Relaxed point defects in FeLiAlIr3 (P-6)

Each is one defect in a periodic cell, named by the atoms that it adds and removes. Nearby atoms may have rearranged, and its site needn't be the most stable one. Unless it was free, the lattice is the bulk crystal's, which may come from another functional.

One Fe vacancy (Al8Fe7Ir24Li8, net moment 28.3 μB), relaxed in r2SCAN:
47
Lattice="-2.3914 4.1421 -8.1257 2.3914 -4.1421 -8.1257 -4.7828 -8.2841 0" pbc="T T T"
Ir -4.005 -6.953 -14.182
Ir -1.588 -2.762 -14.224
Al -2.411 -6.895 -12.195
Li -4.781 -5.53 -12.191
Fe -2.395 -4.128 -12.188
Al 0.017 -2.77 -12.188
Li -2.392 -1.375 -12.187
Fe 0.004 -0.011 -12.134
Ir -1.583 -8.279 -10.155
Ir -1.609 -5.513 -10.161
Ir -3.988 -4.14 -10.151
Ir 0.844 -4.134 -10.201
Ir -1.596 -2.773 -10.151
Ir -3.994 -1.368 -10.153
Ir -1.625 2.795 -10.201
Ir -3.991 -6.906 -10.137
Ir 0.803 -1.391 -10.133
Ir -1.594 -0.003 -10.131
Li -2.369 -9.72 -8.126
Al -2.379 -6.905 -8.126
Li -4.848 -5.486 -8.126
Li 0.04 -5.491 -8.126
Fe -2.382 -4.143 -8.126
Al -4.85 -2.797 -8.126
Al 0.069 -2.816 -8.126
Li -2.396 -1.397 -8.126
Fe -4.775 -0.004 -8.126
Fe -0.004 0 -8.126
Al -2.396 1.478 -8.126
Ir -1.583 -8.279 -6.096
Ir -3.991 -6.906 -6.114
Ir -1.609 -5.513 -6.091
Ir -3.988 -4.14 -6.1
Ir -1.596 -2.773 -6.101
Ir -3.994 -1.368 -6.098
Ir 0.803 -1.391 -6.118
Ir -1.594 -0.003 -6.12
Ir -1.625 2.795 -6.05
Ir 0.844 -4.134 -6.05
Al -2.411 -6.895 -4.056
Li -4.781 -5.53 -4.06
Fe -2.395 -4.128 -4.063
Al 0.017 -2.77 -4.063
Li -2.392 -1.375 -4.065
Fe 0.004 -0.011 -4.118
Ir -4.005 -6.953 -2.069
Ir -1.588 -2.762 -2.028
